Relaxed structures from a DFT study of the reaction O-H* + O-InMe2* → (O)2InMe* + CH4 (later ligand exchange; following O-H* + InMe3 → O-InMe2* + CH4; the grafted In is bonded to one O and one OH of the surface) on hydroxylated bixbyite In2O3(111), with 3.4 bridging OH per nm²

They can include metastable forms and reference structures, such as a clean host or a free molecule. Learned potentials proposed many of the starting structures, and made any amorphous part.

A slab (CH13In49O78), relaxed in r2SCAN+rVV10 with the first 49 atoms held:
141
Lattice="14.3236 0 0 -7.1618 12.4046 0 0 0 27.5" pbc="T T F"
H 4.276 0.312 6.001
H 11.913 3.546 6
H 5.291 8.563 6
H 0.086 6.326 6.257
H -1.729 9.163 6.256
H 1.632 9.319 6.257
O 4.125 0.157 6.938
O 12.12 3.493 6.937
O 5.232 8.755 6.94
O -0.043 6.332 7.211
O 1.694 9.202 7.21
O -1.659 9.272 7.21
O 3.449 5.996 7.622
O -3.696 6.416 7.621
O 0.241 12.394 7.621
O 8.838 3.029 7.812
O 5.363 3.233 7.812
O 7.277 6.14 7.812
O 10.528 0.13 7.859
O 2.008 3.218 7.858
O 8.942 9.052 7.859
In -1.904 5.331 8.169
In 3.492 8.091 8.17
In -1.595 11.385 8.169
In 3.666 1.933 8.328
In 7.031 1.986 8.265
In 10.812 2.209 8.328
In 9.084 5.096 8.264
In 5.364 5.319 8.264
In 7 8.26 8.328
In -0.003 8.269 8.389
In 1.7 5.216 8.525
In -3.497 8.32 8.525
In 1.79 11.269 8.525
In 0.347 2.245 8.673
In -5.394 10.978 8.673
In 5.04 11.583 8.672
O 1.87 0.644 8.817
O 12.826 1.298 8.816
O 6.782 10.46 8.818
O -0.257 4.351 9.133
O 3.517 10.007 9.134
O -3.268 10.448 9.133
O 5.279 0.783 9.196
O 11.002 4.181 9.196
O 5.198 7.437 9.195
O -1.653 7.294 9.305
O 1.667 7.327 9.305
O -0.021 10.185 9.306
O 7.32 2.221 10.342
O 5.431 4.943 10.332
O 8.72 5.185 10.34
O 10.522 1.841 10.542
O 3.483 2.359 10.514
O 7.446 8.199 10.518
O 1.94 4.888 10.686
O -3.9 8.273 10.692
O 1.965 11.652 10.724
O 0.302 2.028 10.833
O -5.548 11.141 10.83
O 5.261 11.643 10.833
In 2.07 0.875 11.138
In 12.534 1.37 11.111
In 5.395 1.315 11.186
In 10.498 4.032 11.217
In 5.551 7.082 11.219
In 6.89 10.168 11.151
In 0.007 4.145 11.31
In -3.574 10.333 11.308
In 3.589 10.341 11.335
In 7.143 4.122 11.356
In 0.274 10.48 11.441
In 3.8 4.225 11.489
In 1.781 6.931 11.454
In 8.901 6.977 11.467
In -2.061 7.383 11.463
In 8.77 1.181 11.556
O -0.285 6.259 11.778
O 1.878 9.039 11.789
O -1.579 9.539 11.783
O -1.915 3.413 11.916
O -3.251 12.389 11.946
O 5.186 9.05 11.982
O 6.867 0.059 12.095
O 10.828 5.916 12.135
O 3.75 6.423 12.139
O 5.577 3.046 12.391
O 8.86 3.248 12.381
O 6.987 6.021 12.372
O 12.609 0.956 13.185
O 7.268 10.442 13.235
O 1.665 1.005 13.261
O 0.282 3.961 13.492
O 3.27 4.062 13.491
O 9.024 7.474 13.466
O -3.862 10.178 13.457
O 3.577 10.689 13.539
O 9.058 0.712 13.71
O 1.486 6.998 13.813
O -1.864 7.622 13.779
O 0.373 10.257 13.922
In -0.342 6.042 13.966
In 2.112 9.088 13.954
In -1.781 9.674 13.963
In -7.16 12.403 14.039
In -1.623 3.063 14.107
In -3.735 12.336 14.105
In 7.104 0.082 14.213
In 5.391 9.499 14.192
In 3.474 6.066 14.342
In 10.649 6.332 14.332
In 10.997 0.221 14.432
In 7.25 6.315 14.447
In 1.813 2.897 14.534
In 8.882 2.997 14.463
In 5.136 3.197 14.458
In 8.766 9.296 14.452
O 10.846 2.433 14.833
O -1.989 5.08 14.787
O 3.795 8.16 14.771
O -1.857 11.607 14.79
O 6.966 2.143 14.88
O 8.909 5.07 14.899
O 5.435 5.255 14.89
O 6.927 8.315 15.048
O 3.622 1.826 15.065
O 5.665 11.466 15.289
O -0.196 1.791 15.397
O -5.427 11.402 15.352
O 2.131 4.776 15.704
O -4.069 8.135 15.678
H -5.36 11.537 16.304
H 10.806 1.528 16.522
O 11.054 0.594 16.647
H -4.184 8.009 16.624
H 2.197 4.791 16.663
In 13.153 0.472 16.834
H 0.891 0.524 18.583
C 14.173 0.231 18.697
H 6.948 11.597 19.016
H 13.704 0.865 19.448

A slab (CH13In49O78), relaxed in r2SCAN+rVV10 with the first 49 atoms held:
141
Lattice="14.3236 0 0 -7.1618 12.4046 0 0 0 27.5" pbc="T T F"
H 4.276 0.312 6.001
H 11.913 3.546 6
H 5.291 8.563 6
H 0.086 6.326 6.257
H -1.729 9.163 6.256
H 1.632 9.319 6.257
O 4.125 0.157 6.938
O 12.12 3.493 6.937
O 5.232 8.755 6.94
O -0.043 6.332 7.211
O 1.694 9.202 7.21
O -1.659 9.272 7.21
O 3.449 5.996 7.622
O -3.696 6.416 7.621
O 0.241 12.394 7.621
O 8.838 3.029 7.812
O 5.363 3.233 7.812
O 7.277 6.14 7.812
O 10.528 0.13 7.859
O 2.008 3.218 7.858
O 8.942 9.052 7.859
In -1.904 5.331 8.169
In 3.492 8.091 8.17
In -1.595 11.385 8.169
In 3.666 1.933 8.328
In 7.031 1.986 8.265
In 10.812 2.209 8.328
In 9.084 5.096 8.264
In 5.364 5.319 8.264
In 7 8.26 8.328
In -0.003 8.269 8.389
In 1.7 5.216 8.525
In -3.497 8.32 8.525
In 1.79 11.269 8.525
In 0.347 2.245 8.673
In -5.394 10.978 8.673
In 5.04 11.583 8.672
O 1.87 0.644 8.817
O 12.826 1.298 8.816
O 6.782 10.46 8.818
O -0.257 4.351 9.133
O 3.517 10.007 9.134
O -3.268 10.448 9.133
O 5.279 0.783 9.196
O 11.002 4.181 9.196
O 5.198 7.437 9.195
O -1.653 7.294 9.305
O 1.667 7.327 9.305
O -0.021 10.185 9.306
O 7.323 2.234 10.344
O 5.442 4.931 10.338
O 8.72 5.183 10.345
O 10.529 1.844 10.529
O 3.479 2.352 10.524
O 7.449 8.207 10.531
O 1.953 4.892 10.676
O -3.902 8.282 10.693
O 1.969 11.648 10.726
O 0.301 2.036 10.829
O -5.564 11.138 10.846
O 5.25 11.626 10.83
In 12.539 1.36 11.108
In 2.05 0.876 11.17
In 5.385 1.31 11.189
In 10.502 4.047 11.212
In 5.563 7.055 11.21
In 6.884 10.181 11.189
In 0.012 4.161 11.293
In -3.583 10.339 11.313
In 3.586 10.306 11.307
In 7.159 4.113 11.385
In 0.274 10.482 11.443
In 8.775 1.193 11.525
In 3.803 4.217 11.499
In 1.788 6.926 11.453
In 8.904 6.982 11.472
In -2.06 7.399 11.457
O -0.286 6.284 11.757
O 1.869 9.032 11.788
O -1.587 9.552 11.788
O -1.916 3.421 11.904
O 5.191 9.016 11.959
O -3.262 12.388 11.953
O 6.871 0.064 12.088
O 10.829 5.935 12.13
O 3.758 6.412 12.145
O 5.595 3.03 12.406
O 8.909 3.254 12.419
O 6.998 6.01 12.381
O 12.577 0.955 13.163
O 1.634 0.979 13.289
O 7.158 10.484 13.329
O 0.314 4.023 13.433
O 3.28 4.041 13.501
O 9.011 7.468 13.482
O -3.891 10.177 13.464
O 3.602 10.602 13.505
O 9.076 0.774 13.656
O 1.484 6.996 13.805
O -1.861 7.637 13.789
In -0.347 6.051 13.945
O 0.386 10.282 13.913
In 2.095 9.063 13.962
In -1.792 9.689 13.964
In -1.587 3.072 14.053
In 5.375 9.408 14.145
In -3.762 12.339 14.118
In 7.112 0.093 14.203
In 14.28 0.065 14.215
In 10.938 0.109 14.35
In 3.477 6.037 14.349
In 10.656 6.346 14.331
In 1.782 2.907 14.548
In 8.996 2.934 14.507
In 5.153 3.169 14.474
In 7.276 6.269 14.458
In 8.738 9.302 14.469
O -2.003 5.07 14.744
O 3.785 8.126 14.774
O -1.861 11.618 14.772
O 7.023 2.13 14.908
O 8.962 5.02 14.9
O 5.457 5.228 14.894
O 6.914 8.28 15.047
O 3.622 1.826 15.07
O 11.022 2.294 15.095
O -0.174 1.973 15.347
O -5.447 11.394 15.376
O 5.559 11.804 15.463
O 2.141 4.798 15.704
O -4.088 8.133 15.683
H -5.423 11.526 16.33
O 10.375 0.011 16.48
H -4.172 8.018 16.634
H 9.63 0.572 16.721
In 12.34 1.112 16.669
H 2.204 4.822 16.662
C 12.685 1.906 18.619
H -0.86 2.662 18.551
H 11.763 2.352 18.988
H 12.996 1.108 19.291
